Relaxed point defects in Sr4Ga2WHfO12 (P4/m)

Each is one defect in a periodic cell, named by the atoms that it adds and removes. Nearby atoms may have rearranged, and its site needn't be the most stable one. Unless it was free, the lattice is the bulk crystal's, which may come from another functional.

One O vacancy (Ga8Hf4O47Sr16W4), relaxed in r2SCAN:
79
Lattice="-11.1743 0 0 0 -11.1743 0 5.5872 5.5872 7.9464" pbc="T T T"
Ga 0.005 -11.166 0.009
O -4.375 -9.679 0.011
O -1.212 -7.082 0.011
Ga -11.166 -5.592 0.009
Ga -5.592 -5.596 0.009
O -7.082 -4.375 0.011
O -9.679 -1.212 0.011
Ga -5.596 0.005 0.009
O -7.101 -9.94 0.193
O -9.94 -9.66 0.193
O -6.822 -7.101 0.193
O -9.66 -6.822 0.193
Sr -5.504 -8.408 1.944
Sr -0.083 -8.354 1.944
Sr -8.354 -5.504 1.944
Sr -2.793 -5.547 1.899
Sr -5.547 -2.794 1.899
Sr -0.04 -2.793 1.899
Sr -8.408 -0.083 1.944
Sr -2.794 -0.04 1.899
O -2.794 -2.794 2.005
O -2.794 -8.381 2.082
O -5.509 -5.521 2.079
O -0.066 -5.509 2.079
O -8.381 -2.794 2.082
O -5.521 -0.078 2.079
O -0.078 -0.066 2.079
Ga -8.381 -8.381 3.778
Ga -2.794 -2.794 3.943
O -4.437 -7.123 3.992
O 1.022 -7.099 4.018
O -1.604 -6.701 3.968
O -7.099 -6.609 4.018
W -0.039 -5.551 3.981
W -5.551 -5.548 3.981
O -3.985 -4.395 3.987
O 1.536 -4.437 3.992
O -6.701 -3.983 3.968
O -1.193 -3.985 3.987
Ga 2.794 -2.794 3.976
O -4.395 -1.602 3.987
O 1.113 -1.604 3.968
O -7.123 -1.15 3.992
O -1.602 -1.193 3.987
W -5.548 -0.036 3.981
W -0.036 -0.039 3.981
O 1.512 1.022 4.018
O -3.983 1.113 3.968
O -6.609 1.512 4.018
O -1.15 1.536 3.992
Ga -2.794 2.794 3.976
O 2.794 2.794 5.757
O -5.491 -5.488 5.903
O -0.099 -5.491 5.903
O -2.794 -2.794 5.944
O 2.794 -2.794 5.867
O -5.488 -0.097 5.903
O -0.097 -0.099 5.903
O -2.794 2.794 5.867
Sr -2.787 -5.61 6.017
Sr 2.798 -5.594 6.009
Sr -5.61 -2.8 6.017
Sr 0.023 -2.787 6.017
Sr -2.8 0.023 6.017
Sr 2.79 0.007 6.009
Sr -5.594 2.79 6.009
Sr 0.007 2.798 6.009
O 4.101 -4.363 7.943
Hf -2.794 -2.794 7.912
Hf 2.794 -2.794 7.94
O 1.486 -1.224 7.943
O 4.101 1.219 7.867
O -4.363 1.486 7.943
O 1.219 1.487 7.867
Hf -2.794 2.794 7.94
Hf 2.794 2.794 7.852
O -1.224 4.101 7.943
O 4.369 4.101 7.867
O 1.487 4.369 7.867
